Relaxed structures from a DFT study of the reaction N-H* + SiPh(OMe)3 → N-SiPh(OMe)2* + MeOH (first ligand exchange) on β-Si3N4(0001) with 6.0 NH2 and 6.0 NH per nm²

They can include metastable forms and reference structures, such as a clean host or a free molecule. Learned potentials proposed many of the starting structures, and made any amorphous part.

A slab (C8H55N69O2Si46), relaxed in r2SCAN+rVV10 with the first 60 atoms held:
180
Lattice="13.1581 0 0 -6.5791 11.3953 0 0 0 27.5" pbc="T T F"
H 10.907 0.976 6
H 6.859 1.361 6
H 1.971 1.461 6
H 4.328 4.775 6
H 0.28 5.159 6
H 8.55 5.26 6
H -2.251 8.573 6
H 6.859 8.958 6
H 1.971 9.058 6
H 4.546 1.866 6.36
H -0.657 2.727 6.36
H 9.268 3.005 6.359
H -2.033 5.664 6.36
H 5.922 6.525 6.36
H 2.69 6.803 6.359
H 4.546 9.463 6.36
H -0.657 10.323 6.36
H -3.89 10.602 6.359
N 8.772 0 7.197
Si 10.487 0.212 7.197
Si 7.731 1.378 7.197
Si 1.52 2.207 7.197
N -0.203 2.392 7.197
N 4.609 2.426 7.197
N 8.752 2.779 7.197
N 2.193 3.798 7.197
Si 3.908 4.011 7.197
Si 1.152 5.177 7.197
Si 8.099 6.006 7.197
N -1.97 6.225 7.197
N 6.376 6.19 7.197
N 2.173 6.577 7.197
N -4.386 7.597 7.197
Si -2.672 7.809 7.197
Si 7.731 8.975 7.197
Si 1.52 9.804 7.197
N -0.203 9.989 7.197
N 4.609 10.023 7.197
N -4.406 10.375 7.197
N 4.386 0 8.649
N 10.985 1.02 8.649
N 1.97 1.372 8.649
N 6.782 1.406 8.649
Si 5.059 1.591 8.649
Si -1.152 2.42 8.649
Si 9.251 3.586 8.649
N -2.193 3.798 8.649
N 4.406 4.818 8.649
N 0.203 5.205 8.649
N 8.549 5.171 8.649
Si -1.52 5.39 8.649
Si 5.427 6.218 8.649
Si 2.672 7.384 8.649
N 4.386 7.597 8.649
N -2.173 8.617 8.649
N 1.97 8.969 8.649
N 6.782 9.003 8.649
Si 5.059 9.188 8.649
Si -1.152 10.017 8.649
Si -3.908 11.183 8.649
Si 10.492 0.201 10.102
Si 7.738 1.39 10.102
Si 1.505 2.208 10.102
N -0.219 2.393 10.096
N 4.616 2.414 10.095
N 8.762 2.791 10.095
N 2.193 3.799 10.131
Si 3.913 3.998 10.101
Si 1.159 5.189 10.103
Si 8.086 6.007 10.102
N -1.961 6.211 10.095
N 6.36 6.189 10.095
N 2.183 6.59 10.096
N -4.386 7.597 10.129
Si -2.665 7.797 10.101
Si 7.738 8.987 10.101
Si 1.505 9.803 10.104
N -0.219 9.989 10.094
N 4.615 10.008 10.096
N -4.401 10.391 10.094
N 2.192 11.393 10.128
N 4.382 0.004 11.643
N 10.992 1.001 11.556
N 1.95 1.379 11.558
N 6.794 1.425 11.554
Si 5.076 1.588 11.556
Si -1.163 2.407 11.558
Si 9.248 3.602 11.556
N -2.191 3.798 11.649
N 4.41 4.799 11.558
N 0.218 5.223 11.559
N 8.532 5.175 11.555
Si -1.504 5.386 11.558
Si 5.418 6.203 11.557
Si 2.669 7.4 11.555
N -2.169 8.601 11.552
N 1.943 8.968 11.566
N 6.794 9.016 11.555
Si 5.076 9.183 11.557
Si -1.169 10.009 11.552
Si -3.914 11.201 11.555
N 4.388 7.595 11.653
N -0.159 2.416 12.943
N 4.575 2.451 12.945
N 8.751 2.732 12.939
N 6.424 6.214 12.939
N -2.012 6.253 12.937
N 2.194 6.515 12.947
N -0.167 10.036 12.932
N 4.561 10.05 12.939
N -4.403 10.324 12.937
Si 10.473 0.23 13.02
Si 7.724 1.368 13.017
Si 1.535 2.207 13.024
Si 3.901 4.017 13.019
Si 1.143 5.158 13.023
Si 8.12 6.005 13.019
Si -2.681 7.825 13.016
Si 7.73 8.959 13.013
Si 1.523 9.827 13.019
N 8.77 0.005 13.148
N 2.194 3.797 13.185
N -4.386 7.595 13.174
H 4.174 1.818 13.636
H 9.501 2.686 13.628
H -0.511 3.075 13.636
H -2.415 5.623 13.629
H 2.989 6.394 13.578
H 6.089 6.895 13.62
H 4.184 9.42 13.642
H -3.638 10.264 13.611
H -0.517 10.699 13.622
H 1.86 7.94 14.226
N 10.886 1.11 14.446
N 6.761 1.28 14.45
N 2.101 1.376 14.431
N 4.336 4.934 14.423
N 0.15 5.105 14.436
N 8.683 5.182 14.43
N -2.253 8.738 14.409
N 1.978 8.94 14.435
N 6.733 8.898 14.428
H 1.8 0.42 14.554
H 11.862 1.297 14.62
H 6.13 2.042 14.647
H 8.376 4.234 14.585
H 5.318 5.126 14.559
H -0.498 5.866 14.581
H -1.276 8.943 14.558
H 6.096 9.671 14.562
H 10.418 0.726 15.259
H 7.316 1.023 15.258
H 2.019 1.905 15.288
H 3.897 4.622 15.278
H 0.659 4.896 15.284
H 8.667 5.729 15.278
H -2.682 8.435 15.274
H 7.25 8.701 15.274
H 4.315 7.588 15.569
Si 1.873 9.252 16.099
O 2.317 10.826 16.331
C 4.223 8.079 16.542
H 4.732 9.048 16.49
H -0.477 10.999 16.637
O 2.861 8.232 16.921
C 0.214 8.973 16.9
C -0.719 10.011 17.016
H 0.554 6.888 17.304
H 4.718 7.464 17.296
C -0.156 7.705 17.369
H 9.421 0.969 17.57
C -1.969 9.797 17.585
C 2.49 11.334 17.65
H -2.675 10.616 17.661
C -1.409 7.481 17.925
C -2.318 8.529 18.037
H 3.227 10.748 18.206
H 1.548 11.324 18.207
H -1.676 6.491 18.277
H -3.292 8.359 18.481

A slab (C8H55N69O2Si46), relaxed in r2SCAN+rVV10 with the first 60 atoms held:
180
Lattice="13.1581 0 0 -6.5791 11.3953 0 0 0 27.5" pbc="T T F"
H 10.907 0.976 6
H 6.859 1.361 6
H 1.971 1.461 6
H 4.328 4.775 6
H 0.28 5.159 6
H 8.55 5.26 6
H -2.251 8.573 6
H 6.859 8.958 6
H 1.971 9.058 6
H 4.546 1.866 6.36
H -0.657 2.727 6.36
H 9.268 3.005 6.359
H -2.033 5.664 6.36
H 5.922 6.525 6.36
H 2.69 6.803 6.359
H 4.546 9.463 6.36
H -0.657 10.323 6.36
H -3.89 10.602 6.359
N 8.772 0 7.197
Si 10.487 0.212 7.197
Si 7.731 1.378 7.197
Si 1.52 2.207 7.197
N -0.203 2.392 7.197
N 4.609 2.426 7.197
N 8.752 2.779 7.197
N 2.193 3.798 7.197
Si 3.908 4.011 7.197
Si 1.152 5.177 7.197
Si 8.099 6.006 7.197
N -1.97 6.225 7.197
N 6.376 6.19 7.197
N 2.173 6.577 7.197
N -4.386 7.597 7.197
Si -2.672 7.809 7.197
Si 7.731 8.975 7.197
Si 1.52 9.804 7.197
N -0.203 9.989 7.197
N 4.609 10.023 7.197
N -4.406 10.375 7.197
N 4.386 0 8.649
N 10.985 1.02 8.649
N 1.97 1.372 8.649
N 6.782 1.406 8.649
Si 5.059 1.591 8.649
Si -1.152 2.42 8.649
Si 9.251 3.586 8.649
N -2.193 3.798 8.649
N 4.406 4.818 8.649
N 0.203 5.205 8.649
N 8.549 5.171 8.649
Si -1.52 5.39 8.649
Si 5.427 6.218 8.649
Si 2.672 7.384 8.649
N 4.386 7.597 8.649
N -2.173 8.617 8.649
N 1.97 8.969 8.649
N 6.782 9.003 8.649
Si 5.059 9.188 8.649
Si -1.152 10.017 8.649
Si -3.908 11.183 8.649
Si 10.492 0.201 10.103
Si 7.738 1.391 10.104
Si 1.505 2.208 10.103
N -0.22 2.393 10.096
N 4.618 2.413 10.096
N 8.761 2.793 10.096
N 2.193 3.798 10.132
Si 3.914 3.997 10.101
Si 1.158 5.188 10.103
Si 8.087 6.006 10.102
N -1.961 6.212 10.095
N 6.361 6.19 10.094
N 2.183 6.588 10.093
N -4.386 7.597 10.131
Si -2.665 7.798 10.102
Si 7.738 8.987 10.103
Si 1.504 9.804 10.099
N -0.22 9.989 10.093
N 4.618 10.01 10.097
N -4.401 10.39 10.096
N 2.193 11.394 10.131
Si 2.673 7.399 11.549
N 4.382 0.004 11.646
N 10.989 1.004 11.557
N 1.949 1.378 11.558
N 6.799 1.42 11.558
Si 5.081 1.587 11.558
Si -1.164 2.41 11.558
Si 9.244 3.601 11.56
N 4.412 4.801 11.554
N 0.216 5.223 11.559
N 8.533 5.177 11.558
Si -1.506 5.386 11.558
Si 5.42 6.204 11.555
N 4.39 7.596 11.649
N -2.171 8.602 11.556
N 1.947 8.967 11.553
N 6.796 9.015 11.559
Si 5.077 9.185 11.557
Si -1.168 10.01 11.55
Si -3.915 11.201 11.557
N -2.194 3.8 11.651
N -0.157 2.429 12.939
N 4.572 2.454 12.94
N 8.746 2.728 12.942
N 6.425 6.217 12.937
N -2.017 6.254 12.939
N 2.2 6.508 12.936
N -0.162 10.03 12.925
N 4.565 10.054 12.936
N -4.407 10.326 12.942
Si 10.478 0.232 13.025
Si 7.719 1.364 13.033
Si 1.537 2.211 13.022
Si 3.902 4.02 13.016
Si 1.145 5.157 13.021
Si 8.12 6.009 13.022
Si -2.678 7.828 13.023
Si 7.723 8.962 13.023
Si 1.528 9.821 13.004
N 8.773 -0.001 13.181
N 2.197 3.798 13.182
N -4.384 7.601 13.191
H 4.175 1.822 13.633
H 9.493 2.687 13.636
H -0.499 3.099 13.626
H -2.424 5.621 13.626
H 2.994 6.394 13.569
H 6.081 6.889 13.622
H -3.651 10.284 13.625
H -0.509 10.697 13.614
H 4.234 9.43 13.666
H 1.847 7.901 14.185
N 10.917 1.13 14.434
N 6.741 1.276 14.438
N 2.094 1.383 14.435
N 4.334 4.935 14.418
N 0.156 5.112 14.437
N 8.676 5.178 14.431
N -2.228 8.727 14.431
N 1.972 8.898 14.389
N 6.725 8.889 14.439
H 11.901 1.337 14.537
H 1.775 0.435 14.573
H 8.366 4.228 14.574
H 5.313 5.117 14.582
H -0.503 5.87 14.553
H -1.247 8.931 14.566
H 6.069 9.64 14.604
H 6.075 1.994 14.668
H 7.108 0.773 15.233
H 10.554 0.692 15.272
H 2.019 1.928 15.283
H 3.847 4.67 15.263
H 0.677 4.962 15.293
H 8.635 5.718 15.284
H -2.656 8.399 15.286
H 7.242 8.665 15.279
Si 2.229 9.253 16.006
O 3.761 9.822 16.217
O 1.14 10.39 16.5
H 4.014 6.988 16.715
C 1.999 7.695 17.004
C 3.033 6.758 17.122
H 5.452 9.428 17.306
H -0.079 8.059 17.425
C 4.473 9.896 17.438
C 0.741 7.353 17.516
C 2.819 5.525 17.729
H 4.623 10.941 17.723
H 8.676 0.329 17.778
H 3.634 4.814 17.817
C 1.248 11.033 17.759
H 6.912 0.207 17.931
C 0.52 6.121 18.12
C 1.561 5.204 18.227
H 3.954 9.381 18.253
H -0.463 5.872 18.501
H 1.363 10.31 18.574
H 1.391 4.243 18.697
